Relaxed structures from a DFT study of the aqueous equilibrium [Fe(H2O)6]³⁺ + P2O7⁴⁻ ⇌ [Fe(HP2O7)(OH)(H2O)3]⁻ + 2 H2O; ligand, in any protonation state: pyrophosphate

They can include metastable forms and fragments. Learned potentials proposed many of the starting structures.

A dissolved species (1 Fe, 8 H, 11 O and 2 P atoms, charge -1, sextet), relaxed in B3LYP-D4 in a continuum of water:
22
pbc="F F F"
Fe 0.437 0.211 -0.383
O -1.267 -0.69 -0.346
P -1.623 -1.792 0.717
O -0.519 -2.833 0.721
O -3.028 -2.277 0.583
O -1.539 -0.985 2.14
P -0.6 0.301 2.521
O 0.611 0.171 1.525
O -1.377 1.554 2.166
O -0.184 0.125 3.944
O 1.414 -1.641 -0.541
O -0.381 2.131 -0.173
O 2.345 1.083 -0.702
O 0.215 0.372 -2.494
H -1.044 2.364 -0.843
H 0.537 1.181 -2.924
H 0.757 -2.262 -0.075
H 2.354 2.022 -0.952
H -0.69 0.231 -2.822
H 2.934 0.63 -1.328
H 1.513 -1.969 -1.45
H -0.866 2.072 0.717

A dissolved species (1 Fe, 8 H, 11 O and 2 P atoms, charge -1, sextet), relaxed in B3LYP-D4 in a continuum of water:
22
pbc="F F F"
Fe 0.669 -0.888 -0.093
O -0.342 0.632 0.906
P -1.595 1.272 0.325
O -1.957 2.593 1.138
O -2.758 0.341 0.2
O -1.215 1.933 -1.074
P 0.027 1.47 -2.088
O 0.17 -0.053 -1.784
O -0.472 1.748 -3.466
O 1.258 2.21 -1.615
O 1.503 -2.425 -0.735
O 2.373 0.402 -0.08
O 1.221 -1.38 1.938
O -1.218 -1.911 0.145
H -2.447 2.432 1.963
H 1.584 -3.2 -0.159
H 2.08 1.201 -0.623
H 2.583 0.737 0.806
H 0.606 -1.015 2.596
H 1.293 -2.329 2.134
H -1.953 -1.242 0.143
H -1.409 -2.531 -0.577

A dissolved species (1 Fe, 8 H, 11 O and 2 P atoms, charge -1, sextet), relaxed in B3LYP-D4 in a continuum of water:
22
pbc="F F F"
Fe 1.093 0.181 0.283
O 0.258 -1.693 0.062
P -1.09 -2.079 0.666
O -1.134 -1.543 2.146
O -1.531 -3.488 0.565
O -2.198 -1.169 -0.131
P -1.908 0.252 -0.843
O -0.833 0.943 -0.027
O -3.297 1.006 -0.69
O -1.622 0.07 -2.292
O 0.717 0.182 2.194
O 2.904 -0.283 0.289
O 1.558 2.301 0.182
O 1.14 0.242 -1.954
H -0.4 -0.817 2.298
H -3.572 1.182 0.227
H 1.47 -0.095 2.738
H 3.42 -0.145 -0.52
H 0.837 2.801 -0.236
H 2.354 2.505 -0.335
H 0.216 0.16 -2.294
H 1.621 -0.514 -2.326

A dissolved species (1 Fe, 6 H, 10 O and 2 P atoms, charge -1, sextet), relaxed in B3LYP-D4 in a continuum of water:
19
pbc="F F F"
Fe 0.26 1.269 -0.175
O 0.527 0.12 1.36
P 0.474 -1.417 1.461
O -1.004 -1.836 1.876
O 1.471 -2.037 2.356
O 0.613 -1.971 -0.041
P -0.365 -1.501 -1.307
O 0.116 -0.036 -1.575
O -0.074 -2.425 -2.432
O -1.764 -1.469 -0.714
O 0.197 3.11 -0.15
O 2.389 1.39 -0.358
O -1.869 1.107 -0.027
H -1.605 -1.751 1.09
H -0.618 3.541 -0.452
H 2.829 0.528 -0.454
H 2.719 1.941 -1.089
H -2.228 1.288 0.858
H -2.068 0.149 -0.228

A dissolved species (1 Fe, 8 H, 11 O and 2 P atoms, charge -1, sextet), relaxed in B3LYP-D4 in a continuum of water:
22
pbc="F F F"
Fe 0.619 0.723 -0.175
O 1.059 -3.705 -0.212
P 0.199 -2.505 -0.135
O 0.877 -1.207 0.301
O -1.047 -2.783 0.825
O -0.498 -2.205 -1.555
P -1.508 -0.905 -1.805
O -0.54 0.306 -1.683
O -2.459 -0.928 -0.617
O -2.074 -1.073 -3.171
O -1.212 0.735 1.049
O 2.2 1.087 -1.104
O 1.514 1.118 1.773
O 0.102 2.814 -0.189
H -1.791 -2.174 0.583
H -1.837 0.133 0.554
H -1.076 0.324 1.917
H 2.953 1.409 -0.586
H 2.06 1.92 1.811
H 2.092 0.395 2.068
H -0.482 3.083 0.539
H 0.847 3.438 -0.188

A dissolved species (1 Fe, 6 H, 10 O and 2 P atoms, charge -1, sextet), relaxed in B3LYP-D4 in a continuum of water:
19
pbc="F F F"
Fe -0.518 0.851 -0.105
O -0.301 -1.384 0.274
P -0.463 -1.588 -1.24
O -1.118 -0.257 -1.703
O -1.031 -2.847 -1.775
O 1.097 -1.478 -1.807
P 2.153 -0.471 -1.116
O 1.368 0.801 -0.775
O 2.533 -1.202 0.254
O 3.36 -0.323 -1.952
O 0.355 1.097 1.835
O -2.359 0.528 0.928
O -0.972 2.592 -0.532
H -1.898 2.873 -0.467
H -0.164 0.722 2.567
H -2.591 1.179 1.611
H 1.717 -1.427 0.751
H 1.231 0.678 1.893
H -2.396 -0.343 1.358

A dissolved species (1 Fe, 6 H, 10 O and 2 P atoms, charge -1, sextet), relaxed in B3LYP-D4 in a continuum of water:
19
pbc="F F F"
Fe 0.099 -0.944 1.42
O -0.457 2.399 0.156
P -0.091 1.952 -1.29
O 1.322 1.275 -1.282
O -0.183 3.047 -2.269
O -1.148 0.801 -1.68
P -1.473 -0.752 -1.341
O -1.413 -0.89 0.184
O -0.246 -1.549 -1.947
O -2.736 -1.107 -2.011
O -0.023 0.823 2.082
O 1.449 -0.956 0.055
O 0.152 -2.348 2.593
H -0.258 1.764 0.963
H 1.476 0.437 -0.722
H 0.553 -1.495 -1.348
H 0.675 1.135 2.679
H 2.292 -1.409 0.219
H 0.008 -2.184 3.539

A dissolved species (1 Fe, 4 H, 9 O and 2 P atoms, charge -1, sextet), relaxed in B3LYP-D4 in a continuum of water:
16
pbc="F F F"
Fe 1.442 0.597 0.158
O -1.529 -0.765 -1.77
P -0.344 -1.62 -1.145
O 0.921 -0.727 -1.115
O -0.193 -2.913 -1.834
O -0.781 -1.813 0.388
P -0.998 -0.561 1.46
O 0.479 -0.041 1.646
O -1.783 0.483 0.687
O -1.563 -1.145 2.699
O 3.182 1.094 0.166
O 0.116 2.104 -0.194
H 3.643 1.275 1.002
H -0.766 1.699 0.07
H 0.029 2.433 -1.105
H -1.855 -0.1 -1.113

A dissolved species (1 Fe, 4 H, 9 O and 2 P atoms, charge -1, sextet), relaxed in B3LYP-D4 in a continuum of water:
16
pbc="F F F"
Fe -0.99 -0.571 -1.038
O 0.737 -1.419 -0.634
P 1.578 -0.903 0.543
O 2.874 -1.55 0.808
O 0.648 -0.888 1.823
O 1.851 0.667 0.216
P 0.882 1.859 -0.283
O -0.217 1.207 -1.129
O 1.687 2.92 -0.912
O 0.225 2.418 1.053
O -1.787 -1.163 -2.566
O -1.741 -0.621 0.672
H -2.44 -1.268 0.862
H -2.606 -1.68 -2.514
H -0.327 -0.805 1.589
H -0.373 1.798 1.51

A dissolved species (1 Fe, 8 H, 11 O and 2 P atoms, charge -1, sextet), relaxed in B3LYP-D4 in a continuum of water:
22
pbc="F F F"
Fe -1.582 0.887 0.188
O -0.734 -0.037 -1.33
P 0.615 -0.036 -2.024
O 1.336 1.291 -1.498
O 0.636 -0.166 -3.497
O 1.5 -1.231 -1.414
P 1.63 -1.936 0.051
O 2.867 -2.753 0.002
O 1.804 -0.674 1.051
O 0.322 -2.558 0.417
O -0.25 0.948 1.819
O -1.834 -1.153 0.902
O -3.411 1.147 0.438
O -1.159 2.65 -0.3
H -3.926 0.353 0.652
H -1.011 -1.705 0.743
H -0.26 2.752 -0.652
H 0.138 1.832 1.925
H 2.65 -0.202 0.962
H 2.193 1.479 -1.918
H -2.036 -1.229 1.847
H 0.512 0.342 1.635

A dissolved species (1 Fe, 8 H, 11 O and 2 P atoms, charge -1, sextet), relaxed in B3LYP-D4 in a continuum of water:
22
pbc="F F F"
Fe -0.468 0.026 0.491
O 2.912 2.619 -0.623
P 1.749 1.728 -0.906
O 0.98 1.307 0.389
O 0.758 2.165 -1.962
O 2.401 0.293 -1.426
P 1.788 -1.184 -1.247
O 0.273 -1.006 -1.077
O 2.352 -1.705 0.144
O 2.258 -2.036 -2.363
O -1.5 1.293 -0.916
O -2.195 -1.249 0.294
O 0.409 -1.057 1.803
O -1.602 1.092 1.938
H -2.058 0.807 -1.544
H -0.747 1.694 -1.453
H -1.986 -2.133 -0.051
H -2.701 -1.395 1.11
H 1.703 -1.522 0.901
H -0.085 -1.837 2.1
H -2.44 1.478 1.633
H -1.802 0.62 2.764

A dissolved species (1 Fe, 8 H, 11 O and 2 P atoms, charge -1, sextet), relaxed in B3LYP-D4 in a continuum of water:
22
pbc="F F F"
Fe 0.453 0.871 -0.568
O -1.475 0.269 -0.965
P -2.5 -0.026 0.127
O -2.395 1.104 1.217
O -3.899 -0.296 -0.271
O -1.945 -1.374 0.881
P -0.402 -1.83 0.923
O 0.44 -0.569 0.959
O -0.409 -2.534 2.349
O -0.082 -2.775 -0.186
O 1.012 -0.864 -1.856
O 2.555 0.91 -0.021
O 0.747 2.023 -2.014
O -0.143 2.17 0.757
H -1.497 1.627 1.129
H 0.34 -3.136 2.5
H 1.974 -0.952 -1.948
H 0.71 -1.69 -1.402
H 2.966 1.79 -0.056
H 2.704 0.583 0.882
H 1.077 1.63 -2.836
H -0.23 3.068 0.4

A dissolved species (1 Fe, 8 H, 11 O and 2 P atoms, charge -1, sextet), relaxed in B3LYP-D4 in a continuum of water:
22
pbc="F F F"
Fe -0.553 -0.173 0.336
O 2.884 2.45 -0.563
P 1.735 1.559 -0.902
O 0.91 1.129 0.35
O 0.8 1.997 -2.008
O 2.419 0.127 -1.402
P 1.789 -1.348 -1.3
O 0.267 -1.162 -1.186
O 2.279 -1.923 0.095
O 2.293 -2.166 -2.426
O -1.507 1.045 -1.174
O -2.378 -1.262 0.208
O 0.199 -1.411 1.592
O -1.538 1.037 1.806
H -0.722 1.505 -1.61
H -2.068 1.749 -0.812
H -2.629 -1.767 0.999
H -3.171 -0.771 -0.066
H 0.346 -1.06 2.484
H 1.576 -1.782 0.815
H -1.987 0.556 2.523
H -0.944 1.671 2.242

A dissolved species (1 Fe, 8 H, 11 O and 2 P atoms, charge -1, sextet), relaxed in B3LYP-D4 in a continuum of water:
22
pbc="F F F"
Fe -0.537 -0.308 -0.758
O 0.683 3.126 0.889
P 1.477 2.15 -0.093
O 0.451 1.383 -0.937
O 2.511 2.896 -0.839
O 2.137 1.081 0.905
P 1.216 0.043 1.841
O 0.606 -0.913 0.792
O 0.131 0.941 2.428
O 2.17 -0.607 2.783
O -1.825 0.612 0.687
O 0.905 -1.392 -1.939
O -1.566 -2.175 -0.303
O -1.667 -0.082 -2.225
H -2.33 -0.755 -2.44
H -1.234 0.773 1.482
H 0.539 -1.905 -2.678
H -1.799 -2.731 -1.065
H 0.268 2.586 1.611
H 1.441 -2.013 -1.418
H -1.038 -2.737 0.288
H -2.539 0.027 0.987

A dissolved species with 12 outer waters (1 Fe, 32 H, 23 O and 2 P atoms, charge -1, sextet), relaxed in B3LYP-D4 in a continuum of water:
58
pbc="F F F"
Fe 0.528 1.062 0.493
O 1.496 -2.539 -2.001
P 0.545 -1.779 -1.146
O 1.146 -0.715 -0.253
O -0.278 -2.813 -0.244
O -0.58 -1.079 -2.047
P -1.747 -0.097 -1.397
O -0.955 1.117 -0.856
O -2.346 -0.906 -0.26
O -2.646 0.259 -2.542
O -0.875 0.079 1.785
O 1.794 2.12 -0.419
O 1.89 0.613 2.103
O -0.138 2.727 1.568
H -1.13 -2.41 0.049
H -1.52 -0.405 1.216
H -0.561 -0.55 2.49
H 2.72 1.792 -0.368
H 2.436 1.38 2.34
H 2.528 -0.101 1.851
H -1.136 2.813 1.625
H 0.203 3.565 1.166
O 1.529 -3.118 2.123
H 2.245 -2.497 1.874
H 0.937 -3.14 1.349
O 4.014 -2.71 -0.888
H 3.132 -2.668 -1.328
H 4.159 -3.653 -0.715
O 4.371 1.016 -0.2
H 4.991 1.582 0.285
H 4.211 0.254 0.395
O 1.127 4.644 0.093
H 1.535 3.779 -0.192
H 1.832 5.124 0.551
O -2.772 3.083 1.521
H -2.708 3.432 0.601
H -3.286 2.249 1.4
O -0.101 -1.628 3.708
H 0.427 -1.169 4.38
H 0.545 -2.199 3.216
O 3.688 -1.322 1.386
H 4.428 -1.527 1.978
H 3.836 -1.859 0.557
O -4.614 1.969 -1.762
H -5.379 2.015 -2.355
H -3.993 1.309 -2.161
O -2.341 3.565 -1.186
H -1.766 2.77 -1.138
H -3.197 3.203 -1.495
O -4.305 0.852 0.828
H -4.583 1.25 -0.025
H -3.667 0.159 0.552
O 1.516 -5.324 -1.945
H 1.097 -5.565 -1.106
H 1.478 -4.342 -1.961
O -3.007 -1.513 -4.612
H -2.898 -0.874 -3.868
H -3.858 -1.281 -5.011

A dissolved species with 12 outer waters (1 Fe, 32 H, 23 O and 2 P atoms, charge -1, sextet), relaxed in B3LYP-D4 in a continuum of water:
58
pbc="F F F"
Fe 0.708 1.527 0.021
O 0.518 -2.936 -0.233
P -0.177 -1.626 -0.189
O 0.615 -0.467 0.41
O -1.56 -1.789 0.588
O -0.631 -1.165 -1.656
P -1.449 0.267 -1.927
O -0.391 1.339 -1.622
O -2.554 0.273 -0.88
O -1.864 0.223 -3.364
O -1.274 1.679 1.066
O 2.423 1.591 -0.72
O 1.415 1.68 2.043
O 0.619 3.614 -0.076
H -2.19 -1.074 0.316
H -1.928 1.215 0.487
H -1.226 1.182 1.918
H 3.007 0.799 -0.657
H 1.519 2.599 2.335
H 0.784 1.251 2.682
H -0.004 4.059 0.557
H 1.521 4.013 0.016
O 3.291 4.06 -0.132
H 3.175 3.096 -0.35
H 3.733 4.075 0.73
O -1.369 4.387 1.556
H -1.136 4.571 2.479
H -1.54 3.418 1.521
O 2.825 -1.167 1.943
H 3.009 -0.509 2.63
H 2.011 -0.844 1.493
O -0.853 -2.181 3.346
H -1.321 -2.151 2.49
H -0.024 -2.674 3.129
O 4.072 -0.646 -0.479
H 5.01 -0.414 -0.407
H 3.793 -0.885 0.434
O 0.107 0.611 -5.208
H 0.359 1.546 -5.175
H -0.642 0.527 -4.566
O -3.857 -1.689 -3.865
H -3.132 -1.032 -3.788
H -4.297 -1.624 -2.99
O -4.809 -1.236 -1.231
H -4.028 -0.648 -1.082
H -5.575 -0.643 -1.225
O -0.552 0.494 3.417
H -0.61 -0.501 3.457
H -0.862 0.822 4.274
O 1.415 -3.518 2.449
H 2.041 -2.76 2.443
H 1.1 -3.531 1.523
O 1.732 -1.011 -3.592
H 1.242 -0.418 -4.206
H 1.084 -1.19 -2.892
O -1.028 -5.231 0.111
H -1.753 -4.938 0.683
H -0.493 -4.42 -0.033

A dissolved species with 12 outer waters (1 Fe, 32 H, 23 O and 2 P atoms, charge -1, sextet), relaxed in B3LYP-D4 in a continuum of water:
58
pbc="F F F"
Fe 0.571 0.832 0.46
O -0.057 -1.061 0.642
P -1.223 -1.526 1.494
O -1.037 -0.95 2.943
O -1.499 -2.989 1.494
O -2.539 -0.789 0.907
P -2.76 0.716 0.353
O -1.409 1.396 0.263
O -3.602 1.427 1.475
O -3.541 0.606 -0.914
O 0.308 1.144 2.411
O 2.427 0.322 0.493
O 1.084 2.809 -0.027
O 0.437 0.46 -1.704
H -0.472 -0.077 2.877
H -3.006 1.813 2.211
H 1.152 1.115 2.897
H 3.029 0.904 -0.003
H 0.403 3.268 -0.582
H 1.961 2.867 -0.494
H -0.332 0.928 -2.118
H 0.251 -0.507 -1.901
O -1.782 1.575 -2.882
H -2.498 1.221 -2.305
H -1.98 1.262 -3.777
O -2.967 -1.831 -2.25
H -3.201 -0.996 -1.791
H -3.146 -2.545 -1.594
O 2.416 -2.485 3.062
H 2.636 -1.544 3.23
H 2.525 -2.561 2.09
O -3.259 -3.89 -0.414
H -4.137 -3.937 -0.007
H -2.657 -3.594 0.31
O 2.639 1.066 -3.236
H 2.332 1.533 -4.028
H 1.816 0.833 -2.739
O -0.221 -2.018 -2.414
H 0.019 -2.705 -1.748
H -1.208 -1.955 -2.371
O 3.494 2.568 -1.158
H 3.295 2.113 -2.017
H 4.092 3.301 -1.367
O -1.952 2.355 3.257
H -1.065 2.002 2.969
H -1.878 3.32 3.2
O -1.163 3.765 -1.212
H -1.497 3.126 -0.55
H -1.303 3.269 -2.042
O 2.986 0.289 3.125
H 2.918 0.331 2.132
H 3.859 0.646 3.347
O 2.74 -2.345 0.251
H 3.625 -2.543 -0.087
H 2.662 -1.351 0.258
O 0.53 -3.898 -0.461
H 1.32 -3.378 -0.188
H -0.136 -3.71 0.229

A dissolved species with 12 outer waters (1 Fe, 32 H, 23 O and 2 P atoms, charge -1, sextet), relaxed in B3LYP-D4 in a continuum of water:
58
pbc="F F F"
Fe 0.952 0.167 -0.391
O 0.229 -1.689 -0.87
P -1.153 -2.186 -0.454
O -1.354 -1.839 1.066
O -1.503 -3.594 -0.766
O -2.223 -1.24 -1.24
P -1.92 0.245 -1.817
O -0.943 0.884 -0.837
O -3.302 0.959 -1.758
O -1.422 0.137 -3.223
O 0.353 -0.107 1.477
O 2.784 -0.344 -0.163
O 1.463 2.218 -0.052
O 1.287 0.431 -2.535
H -0.632 -1.1 1.368
H -3.609 1.263 -0.811
H 1.096 -0.392 2.043
H 3.431 0.251 -0.575
H 0.649 2.771 0.075
H 1.946 2.592 -0.839
H 0.41 0.4 -2.984
H 1.819 -0.32 -2.932
O 2.577 2.877 -2.4
H 3.539 2.78 -2.463
H 2.208 2.007 -2.675
O 2.459 2.426 2.643
H 2.73 1.493 2.774
H 2.21 2.449 1.697
O -2.363 0.854 4.367
H -1.961 0.234 4.994
H -1.601 1.319 3.94
O -0.994 3.307 0.458
H -0.904 2.979 1.383
H -1.239 2.501 -0.045
O 2.645 -1.606 -3.566
H 2.961 -2.104 -2.769
H 3.449 -1.334 -4.033
O -3.517 -0.357 2.163
H -3.097 0.016 2.976
H -2.824 -0.908 1.747
O 3.323 -2.766 -1.195
H 4.267 -2.946 -1.074
H 3.159 -1.898 -0.735
O 3.012 -0.348 2.531
H 3.625 -0.996 2.906
H 3.099 -0.415 1.545
O -0.425 2.034 2.859
H -0.207 1.224 2.316
H 0.466 2.364 3.091
O -4.027 1.707 0.552
H -3.825 0.948 1.174
H -3.428 2.423 0.817
O -3.717 -4.621 0.557
H -3.91 -3.962 1.241
H -2.931 -4.258 0.088
O -0.953 -2.4 -4.259
H -1.047 -3.014 -3.516
H -1.123 -1.514 -3.867
